Relaxed crystal structures

Y2Pt2Pb (P4/mbm), relaxed in r2SCAN:
{"group": "P4/mbm", "cell": {"a": 7.878, "c": 3.622}, "sites": [["Y", "4g", 0.1699, 0.6699, 0], ["Pt", "4h", 0.3734, 0.8734, 0.5], ["Pb", "2b", 0, 0, 0.5]]}

YPt2Al2 (I4/mmm), relaxed in r2SCAN:
{"group": "I4/mmm", "cell": {"a": 4.017, "c": 11.432}, "sites": [["Y", "2a", 0, 0, 0], ["Al", "4d", 0, 0.5, 0.25], ["Pt", "4e", 0, 0, 0.3818]]}

CaPt2Al2 (I4/mmm), relaxed in r2SCAN:
{"group": "I4/mmm", "cell": {"a": 4.073, "c": 11.281}, "sites": [["Ca", "2a", 0, 0, 0], ["Al", "4d", 0, 0.5, 0.25], ["Pt", "4e", 0, 0, 0.3794]]}

BaPt2Al2 (I4/mmm), relaxed in r2SCAN:
{"group": "I4/mmm", "cell": {"a": 4.241, "c": 12.063}, "sites": [["Ba", "2a", 0, 0, 0], ["Al", "4d", 0, 0.5, 0.25], ["Pt", "4e", 0, 0, 0.3619]]}

BaMg2Pt2 (I4/mmm), relaxed in PBE:
{"group": "I4/mmm", "cell": {"a": 4.402, "c": 11.985}, "sites": [["Ba", "2a", 0, 0, 0], ["Mg", "4d", 0, 0.5, 0.25], ["Pt", "4e", 0, 0, 0.3852]]}

YPt2Ga2 (I4/mmm), relaxed in PBE:
{"group": "I4/mmm", "cell": {"a": 4.002, "c": 11.868}, "sites": [["Y", "2a", 0, 0, 0], ["Ga", "4d", 0, 0.5, 0.25], ["Pt", "4e", 0, 0, 0.3867]]}

CaPt2Ga2 (I4/mmm), relaxed in r2SCAN:
{"group": "I4/mmm", "cell": {"a": 4.134, "c": 11.124}, "sites": [["Ca", "2a", 0, 0, 0], ["Ga", "4d", 0, 0.5, 0.25], ["Pt", "4e", 0, 0, 0.3799]]}

YPt2Ga2 (I4/mmm), relaxed in r2SCAN:
{"group": "I4/mmm", "cell": {"a": 3.998, "c": 11.624}, "sites": [["Y", "2a", 0, 0, 0], ["Ga", "4d", 0, 0.5, 0.25], ["Pt", "4e", 0, 0, 0.385]]}

MgPt2Al2 (P-3m1), relaxed in PBE:
{"group": "P-3m1", "cell": {"a": 4.345, "c": 5.212}, "sites": [["Mg", "1a", 0, 0, 0], ["Pt", "2d", "1/3", "2/3", 0.1771], ["Al", "2d", "1/3", "2/3", 0.6547]]}

Pt2GaAl2 (P-3m1), relaxed in PBE:
{"group": "P-3m1", "cell": {"a": 4.251, "c": 5.274}, "sites": [["Ga", "1a", 0, 0, 0], ["Pt", "2d", "1/3", "2/3", 0.173], ["Al", "2d", "1/3", "2/3", 0.6475]]}

LuPt2Al2 (I4/mmm), relaxed in r2SCAN:
{"group": "I4/mmm", "cell": {"a": 3.918, "c": 11.69}, "sites": [["Lu", "2a", 0, 0, 0], ["Al", "4d", 0, 0.5, 0.25], ["Pt", "4e", 0, 0, 0.3842]]}

Ca2Pt2Ge (Immm), relaxed in PBE:
{"group": "Immm", "cell": {"a": 4.268, "b": 5.623, "c": 8.968}, "sites": [["Ca", "4i", 0, 0, 0.305], ["Pt", "4g", 0, 0.2552, 0], ["Ge", "2b", 0, 0.5, 0.5]]}

Ca2Pt2Ge (Immm), relaxed in r2SCAN:
{"group": "Immm", "cell": {"a": 4.232, "b": 5.581, "c": 8.898}, "sites": [["Ca", "4i", 0, 0, 0.3051], ["Pt", "4g", 0, 0.2543, 0], ["Ge", "2b", 0, 0.5, 0.5]]}

SrPt2Ge2 (I4/mmm), relaxed in r2SCAN:
{"group": "I4/mmm", "cell": {"a": 4.423, "c": 10.265}, "sites": [["Sr", "2a", 0, 0, 0], ["Pt", "4d", 0, 0.5, 0.25], ["Ge", "4e", 0, 0, 0.3678]]}
